Relaxed surfaces of Ti4SiC3 (P63/mmc)

Miller indices refer to the conventional cell with roughly a = 3.0 Å, c = 22.5 Å. A slab's termination, or an adsorbate's site, needn't be the most stable one. Unless it was free, the lattice is the bulk crystal's, which may come from another functional.

A (0001) slab (12 C, 4 Si and 16 Ti atoms), relaxed in PBEsol with the first 18 atoms held:
32
Lattice="3.0468 0 0 0 5.2773 0 0 0 35.1549" pbc="T T F"
Ti 0 1.759 11.772
Ti 1.523 4.398 11.772
C 0 0 12.97
C 1.523 2.639 12.97
Ti 1.523 0.88 14.168
Ti 0 3.518 14.168
C 0 1.759 15.477
C 1.523 4.398 15.477
Ti 0 0 16.565
Ti 1.523 2.639 16.565
Si 1.523 0.88 18.59
Si 0 3.518 18.59
Ti 0 0 20.614
Ti 1.523 2.639 20.614
C 0 1.759 21.702
C 1.523 4.398 21.702
Ti 1.523 0.88 23.011
Ti 0 3.518 23.011
Si 0 1.505 7.266
Si 1.523 4.856 7.317
Ti 1.523 2.629 9.285
Ti 0 0.01 9.448
C 0 3.501 10.421
C 1.523 0.9 10.489
C 0 0 24.212
C 1.523 2.639 24.212
Ti 0 1.759 25.394
Ti 1.523 4.398 25.394
C 1.523 0.88 26.756
C 0 3.518 26.756
Ti 0 0 27.765
Ti 1.523 2.639 27.765

A (10-13) slab (30 C, 10 Si and 40 Ti atoms), relaxed in PBEsol with the first 27 atoms held:
80
Lattice="3.0468 0 0 1.5234 23.8323 0 0 0 27.5589" pbc="T T F"
Ti 3.047 6.55 11.722
C 1.523 5.023 12.117
Si 3.047 13.565 12.328
Ti 1.523 11.364 12.485
C 1.523 16.793 12.532
C 3.047 19.45 12.535
C 1.523 22.107 12.538
Ti 3.047 3.705 12.585
Si 1.523 1.503 12.742
C 3.047 10.045 12.953
Ti 1.523 8.518 13.348
Ti 3.047 22.841 13.729
C 3.047 7.096 13.779
Ti 1.523 15.182 13.83
Ti 3.047 17.736 13.796
Ti 1.523 20.288 13.763
Ti 1.523 5.674 14.211
C 3.047 4.147 14.606
Si 1.523 12.689 14.816
Ti 3.047 10.487 14.974
C 3.047 15.917 15.021
C 1.523 18.574 15.024
C 3.047 21.231 15.027
Ti 1.523 2.828 15.074
Si 3.047 0.627 15.231
C 1.523 9.168 15.442
Ti 3.047 7.642 15.837
Ti 1.523 12.999 7.647
Si 3.047 15.118 7.558
C 3.047 0.263 7.734
C 3.047 21.074 7.768
C 3.047 11.68 7.931
Ti 1.523 10.221 8.486
Ti 1.523 22.069 8.633
Ti 1.523 0.813 8.728
C 3.047 8.788 8.766
Ti 1.523 16.735 8.911
Ti 3.047 19.568 8.944
Ti 1.523 7.412 9.3
C 3.047 5.881 9.592
Si 1.523 14.376 9.887
Ti 3.047 12.201 10.03
C 3.047 17.645 9.955
C 1.523 20.338 10.049
C 3.047 23.001 10.043
Ti 1.523 4.606 10.082
Si 3.047 2.405 10.294
C 1.523 10.86 10.468
Ti 3.047 9.386 10.889
Ti 1.523 23.701 11.192
C 1.523 7.954 11.287
Ti 1.523 18.591 11.308
Ti 3.047 21.19 11.295
Ti 3.047 16.035 11.359
Ti 3.047 19.45 16.232
Ti 1.523 21.994 16.207
C 1.523 6.235 16.272
Ti 3.047 14.272 16.291
Ti 1.523 16.831 16.278
Ti 3.047 4.8 16.67
C 1.523 3.322 17.093
Si 3.047 11.775 17.303
Ti 3.047 1.978 17.534
Ti 1.523 9.579 17.483
C 1.523 15.019 17.511
C 1.523 20.353 17.533
C 3.047 17.714 17.631
Si 3.047 23.615 17.703
C 3.047 8.304 17.968
Ti 1.523 6.772 18.258
Ti 1.523 18.646 18.594
Ti 3.047 15.791 18.679
Ti 3.047 21.219 18.668
C 3.047 5.4 18.793
Ti 1.523 13.369 18.864
Ti 1.523 3.966 19.074
C 3.047 2.514 19.637
C 3.047 14.184 19.767
Ti 1.523 1.196 19.918
Si 1.523 22.903 19.95

A (10-16) slab (30 C, 10 Si and 40 Ti atoms), relaxed in PBEsol with the first 32 atoms held:
80
Lattice="3.0468 0 0 0 27.4948 0 0 0 25.1215" pbc="T T F"
Ti 1.523 20.944 10.615
C 0 25.493 10.591
C 1.523 18.861 11.3
Ti 0 23.41 11.276
Si 1.523 1.05 11.665
Ti 0 12.129 11.937
Ti 1.523 25.876 11.937
C 1.523 4.607 12.019
C 1.523 7.67 12.024
Ti 0 9.156 11.995
C 1.523 10.733 12.03
C 0 21.417 12.024
Ti 0 3.211 12.111
Ti 0 6.184 12.053
Ti 1.523 16.958 12.111
Si 1.523 14.29 12.384
C 1.523 23.974 12.749
Ti 0 19.425 12.772
Ti 1.523 21.891 13.433
C 0 17.342 13.457
Si 0 27.025 13.822
Ti 1.523 10.61 14.094
Ti 0 24.357 14.094
C 0 3.088 14.176
Ti 1.523 4.665 14.211
C 0 6.151 14.181
Ti 1.523 7.637 14.152
C 0 9.213 14.187
C 1.523 19.898 14.181
Ti 1.523 1.692 14.268
Ti 0 15.439 14.268
Si 0 12.771 14.541
Si 1.523 3.998 7.364
C 1.523 13.731 7.645
C 1.523 7.646 7.661
C 1.523 10.689 7.66
Ti 0 15.078 7.711
Ti 1.523 1.434 7.757
Ti 0 6.287 7.793
Ti 0 9.213 7.804
Ti 0 12.152 7.783
Ti 1.523 19.803 7.842
C 0 24.295 7.861
Si 1.523 17.239 8.102
Ti 0 22.5 8.538
C 1.523 27.167 8.477
C 0 20.346 9.03
Ti 1.523 24.966 8.982
Si 0 2.593 9.522
Ti 1.523 13.642 9.806
C 1.523 22.933 9.844
Ti 0 27.396 9.755
C 0 6.13 9.853
Ti 1.523 7.698 9.902
C 0 9.181 9.859
Ti 1.523 10.677 9.869
C 0 12.227 9.859
Ti 1.523 4.739 9.96
Ti 0 18.449 9.972
Si 0 15.827 10.206
Ti 1.523 17.919 14.91
C 0 22.471 14.934
C 1.523 15.871 15.641
Ti 0 20.439 15.555
Si 1.523 25.626 15.914
Ti 0 6.135 16.247
Ti 0 9.061 16.241
Ti 1.523 22.823 16.239
Ti 0 0.263 16.35
Ti 0 3.19 16.27
C 1.523 1.614 16.415
C 1.523 4.653 16.394
C 1.523 7.698 16.385
C 0 18.487 16.481
Si 1.523 11.341 16.589
Ti 1.523 13.948 16.664
Ti 0 16.376 16.957
C 1.523 20.993 16.983
Ti 1.523 19.176 17.618
C 0 14.607 17.694

A (10-15) slab (30 C, 10 Si and 40 Ti atoms), relaxed in PBEsol with the first 26 atoms held:
80
Lattice="3.0468 0 0 1.5234 26.0648 0 0 0 25.6225" pbc="T T F"
Ti 3.047 9.551 10.916
Si 1.523 4.402 10.953
C 1.523 7.976 11.012
Ti 1.523 25.317 10.991
Ti 3.047 6.593 11.219
Ti 1.523 1.765 11.446
C 3.047 20.786 11.391
C 1.523 23.394 11.901
Ti 3.047 18.957 12.357
C 3.047 26.001 12.412
Ti 1.523 14.13 12.583
C 3.047 12.746 12.791
Si 3.047 16.321 12.849
Ti 1.523 21.47 12.812
Ti 1.523 11.172 12.887
C 3.047 9.693 13.039
Si 3.047 3.066 13.229
Ti 1.523 8.215 13.191
C 3.047 6.641 13.287
Ti 3.047 23.982 13.266
Ti 1.523 5.257 13.495
Ti 3.047 0.43 13.721
C 1.523 19.451 13.666
C 3.047 22.058 14.177
Ti 1.523 17.622 14.633
C 1.523 24.665 14.687
C 1.523 25.825 7.534
Ti 3.047 21.371 7.877
C 1.523 2.609 7.99
Ti 1.523 16.695 8.123
C 3.047 15.35 8.169
C 3.047 12.33 8.437
Ti 1.523 13.793 8.44
Si 3.047 18.854 8.37
Ti 1.523 24.118 8.374
Ti 1.523 0.567 8.59
C 3.047 9.303 8.697
Ti 1.523 10.871 8.705
Si 3.047 5.698 8.772
Ti 1.523 7.956 8.948
Ti 3.047 3.082 9.039
C 1.523 22.037 9.001
C 3.047 24.681 9.616
Ti 1.523 20.238 10.109
C 3.047 1.263 10.157
Ti 3.047 15.449 10.327
C 1.523 14.046 10.506
Ti 3.047 12.508 10.64
Si 1.524 17.653 10.556
Ti 3.047 22.766 10.552
C 1.523 11.02 10.756
Ti 3.047 12.751 14.83
C 1.523 11.387 15.062
Ti 3.047 20.148 15.077
Ti 3.047 9.829 15.153
C 1.523 8.361 15.322
Si 1.523 14.921 15.287
Ti 3.047 6.875 15.44
Si 1.523 1.737 15.51
Ti 1.523 22.715 15.527
C 1.523 5.335 15.576
Ti 3.047 3.933 15.752
C 3.047 18.143 15.965
Ti 3.047 25.219 15.972
C 1.523 20.793 16.596
C 3.047 23.416 16.985
Ti 1.523 11.424 17.119
Ti 3.047 16.33 17.196
Ti 1.523 18.753 17.225
Si 3.047 13.728 17.261
Ti 1.523 8.51 17.374
C 3.047 10.083 17.381
Ti 1.523 5.583 17.642
C 3.047 7.052 17.641
Si 3.047 0.496 17.727
Ti 3.047 21.547 17.717
Ti 1.523 2.674 17.949
C 3.047 4.024 17.909
C 1.523 17.082 18.158
Ti 1.523 24.003 18.232
